Relaxed structures: BaCuTe2

Biaxial strain was applied to BaCuTe2 in the (001) plane. Positive strain is tensile. Indices refer to the conventional cell of the ordered crystal (P4/nmm). The atoms and the rest of the lattice relaxed, so that the only stress is the imposed one.

BaCuTe2 (P4/nmm), relaxed in PBEsol:
{"group": "P4/nmm", "origin": 2, "cell": {"a": 4.817, "c": 10.132}, "sites": [["Ba", "2c", 0.25, 0.25, 0.7068], ["Cu", "2c", 0.25, 0.25, 0.1173], ["Te", "2a", 0.25, 0.75, 0], ["Te", "2c", 0.25, 0.25, 0.3656]]}

BaCuTe2 (P4/nmm), -0.5% biaxial strain in the (001) plane, relaxed in r2SCAN:
{"group": "P4/nmm", "origin": 2, "cell": {"a": 4.885, "c": 10.345}, "sites": [["Ba", "2c", 0.25, 0.25, 0.7026], ["Cu", "2c", 0.25, 0.25, 0.1142], ["Te", "2a", 0.25, 0.75, 0], ["Te", "2c", 0.25, 0.25, 0.3607]]}

BaCuTe2 (P4/nmm), -0.5% biaxial strain in the (001) plane, relaxed in PBEsol:
{"group": "P4/nmm", "origin": 2, "cell": {"a": 4.793, "c": 10.162}, "sites": [["Ba", "2c", 0.25, 0.25, 0.707], ["Cu", "2c", 0.25, 0.25, 0.1186], ["Te", "2a", 0.25, 0.75, 0], ["Te", "2c", 0.25, 0.25, 0.3661]]}

BaCuTe2 (P4/nmm), +0.5% biaxial strain in the (001) plane, relaxed in r2SCAN:
{"group": "P4/nmm", "origin": 2, "cell": {"a": 4.934, "c": 10.283}, "sites": [["Ba", "2c", 0.25, 0.25, 0.7023], ["Cu", "2c", 0.25, 0.25, 0.1117], ["Te", "2a", 0.25, 0.75, 0], ["Te", "2c", 0.25, 0.25, 0.3598]]}

BaCuTe2 (P4/nmm), +0.5% biaxial strain in the (001) plane, relaxed in PBEsol:
{"group": "P4/nmm", "origin": 2, "cell": {"a": 4.841, "c": 10.1}, "sites": [["Ba", "2c", 0.25, 0.25, 0.7068], ["Cu", "2c", 0.25, 0.25, 0.116], ["Te", "2a", 0.25, 0.75, 0], ["Te", "2c", 0.25, 0.25, 0.3651]]}

BaCuTe2 (P4/nmm), +1% biaxial strain in the (001) plane, relaxed in r2SCAN:
{"group": "P4/nmm", "origin": 2, "cell": {"a": 4.958, "c": 10.247}, "sites": [["Ba", "2c", 0.25, 0.25, 0.7024], ["Cu", "2c", 0.25, 0.25, 0.1103], ["Te", "2a", 0.25, 0.75, 0], ["Te", "2c", 0.25, 0.25, 0.3593]]}

BaCuTe2 (P4/nmm), +1% biaxial strain in the (001) plane, relaxed in PBEsol:
{"group": "P4/nmm", "origin": 2, "cell": {"a": 4.865, "c": 10.067}, "sites": [["Ba", "2c", 0.25, 0.25, 0.7068], ["Cu", "2c", 0.25, 0.25, 0.1146], ["Te", "2a", 0.25, 0.75, 0], ["Te", "2c", 0.25, 0.25, 0.3647]]}

BaCuTe2 (P4/nmm), +1% biaxial strain in the (001) plane, other dimensions held, relaxed in r2SCAN:
{"group": "P4/nmm", "origin": 2, "cell": {"a": 4.958, "c": 10.316}, "sites": [["Ba", "2c", 0.25, 0.25, 0.7016], ["Cu", "2c", 0.25, 0.25, 0.1106], ["Te", "2a", 0.25, 0.75, 0], ["Te", "2c", 0.25, 0.25, 0.3586]]}

BaCuTe2 (P4/nmm), +1% biaxial strain in the (001) plane, other dimensions held, relaxed in PBEsol:
{"group": "P4/nmm", "origin": 2, "cell": {"a": 4.865, "c": 10.132}, "sites": [["Ba", "2c", 0.25, 0.25, 0.706], ["Cu", "2c", 0.25, 0.25, 0.1149], ["Te", "2a", 0.25, 0.75, 0], ["Te", "2c", 0.25, 0.25, 0.3639]]}
